Relaxed structures: amorphous Al0.7Sn0.3O1N0.43 on GaN

The learned potential PET-MAD made the insulator by melting and quenching. DFT then relaxed each cell, the stacks only partly.

A periodic stack with two interfaces, and hydrogen caps where the channel is cut (Al37Ga120H18N145O59Sn16), relaxed in r2SCAN:
395
Lattice="9.5674 5.5237 0 -9.5674 5.5237 0 0 0 47.4049" pbc="T T T"
Ga -9.545 5.525 0.045
Ga -3.208 5.478 0.042
Ga -0.037 5.512 0.019
Ga 6.383 5.525 0.032
Ga 1.593 8.272 0.046
Ga -1.657 2.716 0.064
Ga 1.597 2.74 0.056
Ga 3.121 5.506 0.081
N -0.016 1.834 0.642
N -4.819 4.526 0.565
N -7.939 4.611 0.649
N 4.768 4.59 0.593
N -3.168 7.35 0.621
N -6.338 7.368 0.61
N -1.581 10.13 0.641
N -1.628 4.569 0.666
N 1.542 4.556 0.702
N 3.163 7.341 0.672
N 6.308 7.341 0.656
N -0.002 7.355 0.668
Ga -0.004 1.842 2.602
Ga -7.963 4.603 2.599
Ga -4.793 4.582 2.552
Ga -1.597 4.601 2.604
Ga 1.583 4.599 2.621
Ga 4.782 4.598 2.58
Ga -6.367 7.366 2.582
Ga -3.182 7.366 2.576
Ga -0.002 7.365 2.596
Ga 3.192 7.37 2.597
Ga 6.358 7.365 2.591
Ga -1.592 10.124 2.59
N 0 0 3.237
N -4.784 2.762 3.237
N -1.595 2.762 3.237
N 1.595 2.762 3.237
N 4.784 2.762 3.237
N -6.378 5.524 3.237
N -3.189 5.524 3.237
N 0 5.524 3.237
N 3.189 5.524 3.237
N 6.378 5.524 3.237
N -1.595 8.286 3.237
N 1.595 8.286 3.237
Ga 0 0 5.194
Ga -4.784 2.762 5.194
Ga -1.595 2.762 5.194
Ga 1.595 2.762 5.194
Ga 4.784 2.762 5.194
Ga -6.378 5.524 5.194
Ga -3.189 5.524 5.194
Ga 0 5.524 5.194
Ga 3.189 5.524 5.194
Ga 6.378 5.524 5.194
Ga -1.595 8.286 5.194
Ga 1.595 8.286 5.194
N -3.189 1.841 5.835
N 0 1.841 5.835
N 3.189 1.841 5.835
N -7.973 4.603 5.835
N -4.784 4.603 5.835
N -1.595 4.603 5.835
N 1.595 4.603 5.835
N 4.784 4.603 5.835
N 7.973 4.603 5.835
N -3.189 7.365 5.835
N 0 7.365 5.835
N 3.189 7.365 5.835
Ga -3.189 1.841 7.792
Ga 0 1.841 7.792
Ga 3.189 1.841 7.792
Ga -7.973 4.603 7.792
Ga -4.784 4.603 7.792
Ga -1.595 4.603 7.792
Ga 1.595 4.603 7.792
Ga 4.784 4.603 7.792
Ga 7.973 4.603 7.792
Ga -3.189 7.365 7.792
Ga 0 7.365 7.792
Ga 3.189 7.365 7.792
N 0 0 8.432
N -4.784 2.762 8.432
N -1.595 2.762 8.432
N 1.595 2.762 8.432
N 4.784 2.762 8.432
N -6.378 5.524 8.432
N -3.189 5.524 8.432
N 0 5.524 8.432
N 3.189 5.524 8.432
N 6.378 5.524 8.432
N -1.595 8.286 8.432
N 1.595 8.286 8.432
Ga 0 0 10.389
Ga -4.784 2.762 10.389
Ga -1.595 2.762 10.389
Ga 1.595 2.762 10.389
Ga 4.784 2.762 10.389
Ga -6.378 5.524 10.389
Ga -3.189 5.524 10.389
Ga 0 5.524 10.389
Ga 3.189 5.524 10.389
Ga 6.378 5.524 10.389
Ga -1.595 8.286 10.389
Ga 1.595 8.286 10.389
N -3.189 1.841 11.029
N 0 1.841 11.029
N 3.189 1.841 11.029
N -7.973 4.603 11.029
N -4.784 4.603 11.029
N -1.595 4.603 11.029
N 1.595 4.603 11.029
N 4.784 4.603 11.029
N 7.973 4.603 11.029
N -3.189 7.365 11.029
N 0 7.365 11.029
N 3.189 7.365 11.029
H -3.189 1.841 12.049
H 0 1.841 12.049
H 3.189 1.841 12.049
H -7.973 4.603 12.049
H -1.595 4.603 12.049
H 4.784 4.603 12.049
H -3.189 7.365 12.049
H 0 7.365 12.049
H 3.189 7.365 12.049
H -3.189 1.841 16.009
H 0 1.841 16.009
H 3.189 1.841 16.009
H -7.973 4.603 16.009
H -1.595 4.603 16.009
H 4.784 4.603 16.009
H -3.189 7.365 16.009
H 0 7.365 16.009
H 3.189 7.365 16.009
N -3.189 1.841 17.029
N 0 1.841 17.029
N 3.189 1.841 17.029
N -7.973 4.603 17.029
N -4.784 4.603 17.029
N -1.595 4.603 17.029
N 1.595 4.603 17.029
N 4.784 4.603 17.029
N 7.973 4.603 17.029
N -3.189 7.365 17.029
N 0 7.365 17.029
N 3.189 7.365 17.029
Ga 0 0 17.669
Ga -4.784 2.762 17.669
Ga -1.595 2.762 17.669
Ga 1.595 2.762 17.669
Ga 4.784 2.762 17.669
Ga -6.378 5.524 17.669
Ga -3.189 5.524 17.669
Ga 0 5.524 17.669
Ga 3.189 5.524 17.669
Ga 6.378 5.524 17.669
Ga -1.595 8.286 17.669
Ga 1.595 8.286 17.669
N 0 0 19.626
N -4.784 2.762 19.626
N -1.595 2.762 19.626
N 1.595 2.762 19.626
N 4.784 2.762 19.626
N -6.378 5.524 19.626
N -3.189 5.524 19.626
N 0 5.524 19.626
N 3.189 5.524 19.626
N 6.378 5.524 19.626
N -1.595 8.286 19.626
N 1.595 8.286 19.626
Ga -3.189 1.841 20.266
Ga 0 1.841 20.266
Ga 3.189 1.841 20.266
Ga -7.973 4.603 20.266
Ga -4.784 4.603 20.266
Ga -1.595 4.603 20.266
Ga 1.595 4.603 20.266
Ga 4.784 4.603 20.266
Ga 7.973 4.603 20.266
Ga -3.189 7.365 20.266
Ga 0 7.365 20.266
Ga 3.189 7.365 20.266
N -3.189 1.841 22.223
N 0 1.841 22.223
N 3.189 1.841 22.223
N -7.973 4.603 22.223
N -4.784 4.603 22.223
N -1.595 4.603 22.223
N 1.595 4.603 22.223
N 4.784 4.603 22.223
N 7.973 4.603 22.223
N -3.189 7.365 22.223
N 0 7.365 22.223
N 3.189 7.365 22.223
Ga 0 0 22.863
Ga -4.784 2.762 22.863
Ga -1.595 2.762 22.863
Ga 1.595 2.762 22.863
Ga 4.784 2.762 22.863
Ga -6.378 5.524 22.863
Ga -3.189 5.524 22.863
Ga 0 5.524 22.863
Ga 3.189 5.524 22.863
Ga 6.378 5.524 22.863
Ga -1.595 8.286 22.863
Ga 1.595 8.286 22.863
N 0 0 24.82
N -4.784 2.762 24.82
N -1.595 2.762 24.82
N 1.595 2.762 24.82
N 4.784 2.762 24.82
N -6.378 5.524 24.82
N -3.189 5.524 24.82
N 0 5.524 24.82
N 3.189 5.524 24.82
N 6.378 5.524 24.82
N -1.595 8.286 24.82
N 1.595 8.286 24.82
Ga 3.188 1.847 25.417
Ga 4.779 4.612 25.44
Ga -3.185 7.364 25.422
Ga 0.005 1.841 25.475
Ga -3.205 1.867 25.535
Ga -7.975 4.604 25.471
Ga -4.786 4.595 25.498
Ga -1.575 4.6 25.472
Ga 1.595 4.614 25.469
Ga 7.972 4.614 25.453
Ga 0.002 7.354 25.457
Ga 3.198 7.373 25.51
N 3.209 1.881 27.311
N -3.147 7.365 27.349
N 0.03 1.836 27.434
N -7.973 4.615 27.445
N -1.538 4.587 27.425
N 1.608 4.649 27.395
N 4.788 4.642 27.364
N 7.968 4.65 27.406
N -0.009 7.357 27.393
N -4.783 4.637 27.467
N 3.188 7.403 27.479
N -3.233 1.928 27.561
Ga -3.142 5.525 27.95
Ga -4.752 8.297 27.93
Ga -1.581 8.31 27.95
Ga 1.659 2.805 28.031
Ga -6.386 5.607 28.004
Ga 6.347 5.573 28.019
Ga 1.558 8.289 28.037
Ga 0.008 0.006 28.069
Ga -1.548 2.752 28.081
Ga 3.202 5.545 28.053
Ga 0.049 5.534 28.16
Ga -4.899 2.866 28.398
O -2.793 5.551 29.807
O -6.515 5.977 29.813
N -4.657 8.298 29.791
O -1.548 8.395 29.84
N 1.826 2.891 29.881
O 3.326 5.42 29.917
O 6.321 5.351 29.875
O 1.194 8.186 29.886
O -1.183 2.89 29.978
O 9.336 5.437 29.966
N 0.111 5.494 30.104
N -5.441 3.217 30.195
Al 7.765 4.545 30.623
Al -1.473 4.552 30.622
Al 3.382 2.105 30.677
Al 4.825 4.465 30.664
Al 0.352 2.419 30.82
Al 1.885 4.536 30.877
Al 0.024 7.195 30.858
Sn -3.239 7.26 30.863
Al -5.711 4.887 30.969
Al 2.575 8.168 31.017
Al -8.801 5.129 31.517
O -4.961 6.381 31.698
O 6.357 3.883 31.771
O -7.271 4.285 31.779
N 3.468 3.818 31.853
O 0.977 1.248 32.044
O 0.63 3.685 32.101
O 1.58 7.031 32.073
N -1.499 7.255 32.146
O -2.08 4.515 32.224
O -0.794 10.088 32.19
Al -1.463 5.744 33.186
Al 0.891 2.482 33.448
Sn -2.062 8.857 33.375
Sn 3.716 3.938 33.849
Al 1.584 6.746 33.893
O 0.08 5.67 34.117
O -0.451 1.791 34.309
N 3.277 5.97 34.402
N 2.232 2.825 34.64
N 5.61 3.271 34.569
O -4.464 3.411 34.568
Al 8.168 6.01 34.661
O -2.277 6.43 34.679
O 1.211 8.197 34.752
O 6.447 6.061 34.955
N -1.319 9.737 35.139
Sn 4.714 7.131 35.197
Al -3.584 7.244 35.545
Al -0.889 5.614 35.633
Al -3.786 4.163 35.999
Al 6.411 4.373 35.957
Al 0.096 8.687 35.977
O -4.545 5.899 36.224
N -1.962 4.266 36.251
Al 1.958 3.092 36.411
O -0.299 6.963 36.632
O 0.943 4.537 36.73
O -4.418 2.66 37.004
O -2.988 8.263 36.953
O 0.742 1.938 37.158
O 5.437 5.321 37.174
N 3.492 2.861 37.489
N 0.348 9.75 37.486
Sn -0.921 3.229 37.605
Al -5.405 6.654 37.64
Al 0.613 5.915 37.755
Al -8.523 5.869 37.871
O -6.716 5.614 38.198
N -1.723 1.627 38.568
Sn 4.394 4.294 38.569
O 1.642 7.011 38.613
O -0.574 4.964 38.71
Al -2.794 7.876 38.681
O -3.992 6.521 38.755
Sn 5.792 7.319 38.752
Sn 0.51 8.73 39.215
O -1.175 7.495 39.3
O 6.013 3.662 39.604
O -8.689 5.972 39.707
N -3.834 3.488 39.923
Al -7.022 5.204 39.945
N 4.448 5.957 39.871
Al -0.725 1.237 40.138
Al -4.043 5.313 40.059
Al -0.802 5.928 40.177
N 2.27 8.967 40.386
Sn 2.649 6.853 40.545
O -5.659 5.974 40.767
N -0.388 2.914 40.871
N -2.47 5.661 41.012
O 7.707 5.729 40.969
N 0.898 5.785 40.96
O -0.078 9.076 41.189
O 3.948 3.434 41.292
Sn -2.324 3.482 41.343
Al 5.445 4.403 41.463
Al -1.403 9.899 41.942
Sn 1.055 3.991 41.985
Al -5.796 7.354 41.959
Al 1.44 8.86 42.234
N -2.852 8.72 42.307
Al -2.842 6.872 42.376
O 2.869 7.687 42.533
O 2.194 1.98 42.745
O 5.608 5.472 43.051
O -4.541 6.683 43.082
N -2.972 3.272 43.223
O -8.007 4.725 43.406
O 2.171 5.023 43.399
O 0.446 7.927 43.494
O -1.785 6.212 43.572
O -1.081 10.328 43.604
O 0.022 3.63 43.675
Sn 6.116 7.12 44.303
Sn 1.717 0.99 44.425
Sn 6.723 3.901 44.356
Sn -1.753 4.328 44.538
Sn 2.77 7.03 44.45
Al -0.586 6.994 44.591
Al 0.249 9.476 44.614
Al 1.301 4.401 44.838
Al -4.557 6.498 44.856
N 4.488 7.693 45.356
O -4.353 8.184 45.447
N -0.184 5.424 45.537
O -6.159 5.961 45.456
N -1.306 8.463 45.472
O 1.632 2.747 45.569
O -3.351 5.422 45.575
O -9.107 5.501 45.629
O 6.503 5.503 45.573
O 1.571 8.337 45.601
O -1.994 2.65 45.656
O 2.562 5.456 45.736
Ga 4.712 8.17 47.211
Ga -4.73 8.294 47.34
Ga -1.56 8.285 47.34
Ga -6.361 5.524 47.373

A periodic stack with two interfaces, and hydrogen caps where the channel is cut (Al37Ga120H18N145O59Sn16), relaxed in r2SCAN:
395
Lattice="9.5674 5.5237 0 -9.5674 5.5237 0 0 0 48.3591" pbc="T T T"
Ga -4.757 2.807 0.02
Ga -1.61 8.278 0.016
Ga 1.645 8.294 0.018
Ga 0.019 11.003 0.019
Ga -6.377 5.545 0.117
Ga 3.169 5.482 0.063
Ga -4.764 8.268 0.103
N -3.159 1.845 0.606
N 0.004 1.823 0.572
N -1.593 4.602 0.625
N 1.544 4.598 0.603
N 4.807 4.61 0.603
N 7.967 4.606 0.599
N 3.214 7.341 0.633
N 0.028 7.39 0.609
N 3.165 1.886 0.669
N -7.947 4.588 0.685
N -4.781 4.639 0.69
N -3.177 7.349 0.702
Ga -0.003 1.846 2.546
Ga -3.175 1.838 2.553
Ga 3.179 1.855 2.606
Ga -4.777 4.609 2.615
Ga -1.597 4.597 2.569
Ga 1.58 4.596 2.573
Ga 4.797 4.61 2.578
Ga 7.966 4.607 2.566
Ga -3.186 7.356 2.618
Ga 0.003 7.366 2.58
Ga 3.195 7.365 2.594
Ga 1.596 10.124 2.621
N 0 0 3.237
N -4.784 2.762 3.237
N -1.595 2.762 3.237
N 1.595 2.762 3.237
N 4.784 2.762 3.237
N -6.378 5.524 3.237
N -3.189 5.524 3.237
N 0 5.524 3.237
N 3.189 5.524 3.237
N 6.378 5.524 3.237
N -1.595 8.286 3.237
N 1.595 8.286 3.237
Ga 0 0 5.194
Ga -4.784 2.762 5.194
Ga -1.595 2.762 5.194
Ga 1.595 2.762 5.194
Ga 4.784 2.762 5.194
Ga -6.378 5.524 5.194
Ga -3.189 5.524 5.194
Ga 0 5.524 5.194
Ga 3.189 5.524 5.194
Ga 6.378 5.524 5.194
Ga -1.595 8.286 5.194
Ga 1.595 8.286 5.194
N -3.189 1.841 5.835
N 0 1.841 5.835
N 3.189 1.841 5.835
N -7.973 4.603 5.835
N -4.784 4.603 5.835
N -1.595 4.603 5.835
N 1.595 4.603 5.835
N 4.784 4.603 5.835
N 7.973 4.603 5.835
N -3.189 7.365 5.835
N 0 7.365 5.835
N 3.189 7.365 5.835
Ga -3.189 1.841 7.791
Ga 0 1.841 7.791
Ga 3.189 1.841 7.791
Ga -7.973 4.603 7.791
Ga -4.784 4.603 7.791
Ga -1.595 4.603 7.791
Ga 1.595 4.603 7.791
Ga 4.784 4.603 7.791
Ga 7.973 4.603 7.791
Ga -3.189 7.365 7.791
Ga 0 7.365 7.791
Ga 3.189 7.365 7.791
N 0 0 8.432
N -4.784 2.762 8.432
N -1.595 2.762 8.432
N 1.595 2.762 8.432
N 4.784 2.762 8.432
N -6.378 5.524 8.432
N -3.189 5.524 8.432
N 0 5.524 8.432
N 3.189 5.524 8.432
N 6.378 5.524 8.432
N -1.595 8.286 8.432
N 1.595 8.286 8.432
Ga 0 0 10.389
Ga -4.784 2.762 10.389
Ga -1.595 2.762 10.389
Ga 1.595 2.762 10.389
Ga 4.784 2.762 10.389
Ga -6.378 5.524 10.389
Ga -3.189 5.524 10.389
Ga 0 5.524 10.389
Ga 3.189 5.524 10.389
Ga 6.378 5.524 10.389
Ga -1.595 8.286 10.389
Ga 1.595 8.286 10.389
N -3.189 1.841 11.029
N 0 1.841 11.029
N 3.189 1.841 11.029
N -7.973 4.603 11.029
N -4.784 4.603 11.029
N -1.595 4.603 11.029
N 1.595 4.603 11.029
N 4.784 4.603 11.029
N 7.973 4.603 11.029
N -3.189 7.365 11.029
N 0 7.365 11.029
N 3.189 7.365 11.029
H -3.189 1.841 12.049
H 0 1.841 12.049
H 3.189 1.841 12.049
H -7.973 4.603 12.049
H -1.595 4.603 12.049
H 4.784 4.603 12.049
H -3.189 7.365 12.049
H 0 7.365 12.049
H 3.189 7.365 12.049
H -3.189 1.841 16.009
H 0 1.841 16.009
H 3.189 1.841 16.009
H -7.973 4.603 16.009
H -1.595 4.603 16.009
H 4.784 4.603 16.009
H -3.189 7.365 16.009
H 0 7.365 16.009
H 3.189 7.365 16.009
N -3.189 1.841 17.029
N 0 1.841 17.029
N 3.189 1.841 17.029
N -7.973 4.603 17.029
N -4.784 4.603 17.029
N -1.595 4.603 17.029
N 1.595 4.603 17.029
N 4.784 4.603 17.029
N 7.973 4.603 17.029
N -3.189 7.365 17.029
N 0 7.365 17.029
N 3.189 7.365 17.029
Ga 0 0 17.669
Ga -4.784 2.762 17.669
Ga -1.595 2.762 17.669
Ga 1.595 2.762 17.669
Ga 4.784 2.762 17.669
Ga -6.378 5.524 17.669
Ga -3.189 5.524 17.669
Ga 0 5.524 17.669
Ga 3.189 5.524 17.669
Ga 6.378 5.524 17.669
Ga -1.595 8.286 17.669
Ga 1.595 8.286 17.669
N 0 0 19.626
N -4.784 2.762 19.626
N -1.595 2.762 19.626
N 1.595 2.762 19.626
N 4.784 2.762 19.626
N -6.378 5.524 19.626
N -3.189 5.524 19.626
N 0 5.524 19.626
N 3.189 5.524 19.626
N 6.378 5.524 19.626
N -1.595 8.286 19.626
N 1.595 8.286 19.626
Ga -3.189 1.841 20.266
Ga 0 1.841 20.266
Ga 3.189 1.841 20.266
Ga -7.973 4.603 20.266
Ga -4.784 4.603 20.266
Ga -1.595 4.603 20.266
Ga 1.595 4.603 20.266
Ga 4.784 4.603 20.266
Ga 7.973 4.603 20.266
Ga -3.189 7.365 20.266
Ga 0 7.365 20.266
Ga 3.189 7.365 20.266
N -3.189 1.841 22.223
N 0 1.841 22.223
N 3.189 1.841 22.223
N -7.973 4.603 22.223
N -4.784 4.603 22.223
N -1.595 4.603 22.223
N 1.595 4.603 22.223
N 4.784 4.603 22.223
N 7.973 4.603 22.223
N -3.189 7.365 22.223
N 0 7.365 22.223
N 3.189 7.365 22.223
Ga 0 0 22.863
Ga -4.784 2.762 22.863
Ga -1.595 2.762 22.863
Ga 1.595 2.762 22.863
Ga 4.784 2.762 22.863
Ga -6.378 5.524 22.863
Ga -3.189 5.524 22.863
Ga 0 5.524 22.863
Ga 3.189 5.524 22.863
Ga 6.378 5.524 22.863
Ga -1.595 8.286 22.863
Ga 1.595 8.286 22.863
N 0 0 24.82
N -4.784 2.762 24.82
N -1.595 2.762 24.82
N 1.595 2.762 24.82
N 4.784 2.762 24.82
N -6.378 5.524 24.82
N -3.189 5.524 24.82
N 0 5.524 24.82
N 3.189 5.524 24.82
N 6.378 5.524 24.82
N -1.595 8.286 24.82
N 1.595 8.286 24.82
Ga -3.18 1.844 25.441
Ga -4.79 4.609 25.413
Ga 0.003 1.83 25.497
Ga 3.19 1.846 25.484
Ga -1.585 4.596 25.451
Ga 1.595 4.596 25.5
Ga 4.783 4.605 25.466
Ga 7.981 4.608 25.484
Ga -3.2 7.374 25.452
Ga -0.001 7.372 25.468
Ga 3.178 7.364 25.461
Ga 1.59 10.127 25.514
N -4.787 4.609 27.341
N 0.002 1.795 27.447
N 3.191 1.845 27.43
N -3.182 1.86 27.373
N -1.567 4.595 27.392
N 4.779 4.639 27.405
N -3.235 7.367 27.388
N -0.024 7.399 27.423
N 3.165 7.378 27.42
N 1.592 4.596 27.496
N -1.596 10.123 27.464
N 1.598 10.118 27.509
Ga -4.782 2.781 27.905
Ga -3.181 5.504 27.904
Ga -6.334 5.527 28.047
Ga 6.378 5.556 28.019
Ga -1.656 8.264 28.021
Ga -1.571 2.749 28.087
Ga 1.587 2.722 28.138
Ga 4.742 2.819 28.13
Ga 3.194 5.541 28.07
Ga -0.012 5.561 28.057
Ga 1.566 8.263 28.137
Ga -0.023 11.024 28.217
O -4.742 2.953 29.798
O -3.32 5.563 29.767
O -6.142 5.451 29.931
O -0.243 5.747 29.877
O 3.429 5.718 29.931
O 6.393 5.803 29.877
O -1.974 8.181 29.898
O 1.565 2.499 29.956
N -1.746 2.716 29.95
N 4.837 2.923 30.004
O 1.579 7.833 29.979
N 0.094 10.793 30.165
Al -3.458 7.256 30.506
Al -3.304 2.028 30.654
Al -4.626 4.732 30.883
Sn -7.806 6.309 30.866
Sn -1.339 4.337 30.985
Sn 4.918 4.708 30.959
Sn 3.313 7.526 30.987
Sn -1.161 9.545 31.185
Al 0.477 6.752 31.339
O 5.069 6.739 31.785
O -3.337 3.599 31.877
O -3.963 6.291 31.916
O -5.84 3.797 32.014
O -0.411 8.06 32.128
O 6.62 4.171 32.257
N -0.182 5.223 32.294
O 2.038 6.856 32.365
N -7.103 6.412 32.745
O 4.031 4.229 32.819
Al -4.317 3.187 33.424
Al -6.599 4.764 33.433
Sn 2.867 2.682 33.668
Al -3.803 6.195 33.658
Al 5.582 4.04 33.78
Al 2.289 7.496 34.046
O -4.905 4.843 34.076
O 1.915 9.175 34.162
Sn -0.139 4.961 34.253
O -2.308 5.492 34.328
O 4.108 7.527 34.254
N -4.584 7.81 34.362
N 1.114 3.257 34.514
O -3.052 2.86 34.674
O 1.297 6.33 35.037
O 6.115 5.19 35.051
Al -2.797 4.395 35.839
Sn 5.433 7.069 35.86
O -0.934 4.177 36.037
Al -4.358 7.486 36.172
Al 0.506 3.124 36.31
Al 6.978 4.524 36.61
N -1.044 9.023 36.702
N -3.231 6.044 36.806
O -3.991 3.334 36.944
O 3.838 6.509 36.905
O 5.776 3.344 36.991
Sn 1.944 5.974 37.062
O -5.682 6.774 37.141
N 1.849 4.004 37.289
N 0.494 1.641 37.422
O 7.16 6.131 37.369
Sn -1.605 7.192 37.429
O 2.704 9.189 37.841
Sn 0.726 9.104 37.899
N 0.454 7.003 38.044
Sn 2.345 2.213 38.076
Al -5.205 3.358 38.295
Al -0.833 0.799 38.382
Al -4.42 6.316 38.447
O -2.989 7.162 39.123
N -0.037 10.4 39.238
O -4.606 4.793 39.409
O 4.732 7.573 39.376
O -5.85 7.558 39.51
O -1.578 1.687 39.875
O 6.809 4.642 40.136
Sn 6.02 6.403 40.151
Al -1.065 9.852 40.617
Al -2.948 7.573 40.787
Al -4.057 4.593 41.134
Al 3.534 2.371 41.223
O -1.423 8.22 41.211
Al -1.235 2.671 41.298
O -2.976 3.143 41.562
O -0.502 4.235 41.678
O -4.362 8.223 41.748
O 2.599 3.82 41.783
N -3.06 5.979 41.849
O -6.527 6.436 41.933
N 5.238 6.368 42.033
O 0.208 1.984 42.242
O -0.415 10.073 42.307
O -5.219 4.015 42.46
Al 0.982 3.646 42.556
Al -1.457 5.424 42.62
O -0.177 6.633 42.701
Al -4.224 2.509 42.784
Sn 3.951 5.164 42.934
Al -0.857 8.338 42.977
Al -3.88 7.132 43.13
Al 0.205 0.415 43.196
Al -6.276 5.35 43.217
N 2.943 6.838 43.824
Al 1.105 6.529 43.901
N -2.467 7.862 44.086
N 1.138 4.548 44.196
N -7.855 5.367 44.249
O -5.008 6.24 44.191
O -1.026 0.786 44.311
O -3.376 2.537 44.32
N 4.233 3.853 44.419
O -1.654 4.985 44.369
O 0.378 8.232 44.371
Al -2.234 1.383 45.33
Sn 6.175 3.729 45.414
Al 2.611 4.047 45.391
Al 1.022 9.491 45.412
Al -0.268 4.062 45.488
Al -1.83 6.52 45.62
Al -3.221 3.78 45.701
Sn 3.552 7.276 45.707
Al 1.634 0.954 45.825
Al -4.856 6.401 45.952
N 1.502 2.781 46.271
N -1.63 2.922 46.296
N 6.428 5.567 46.276
N -3.303 5.548 46.405
O -0.339 5.633 46.444
N -4.742 3.013 46.518
O 2.977 5.469 46.536
O 1.906 8.356 46.49
O -9.1 5.281 46.555
O -6.4 5.883 46.612
O -4.664 8.065 46.59
O -1.791 8.108 46.558
Ga -1.58 2.772 48.22
Ga 1.579 2.77 48.229
Ga 6.391 5.559 48.193
Ga -3.186 5.527 48.34
Ga -0.038 5.562 48.318
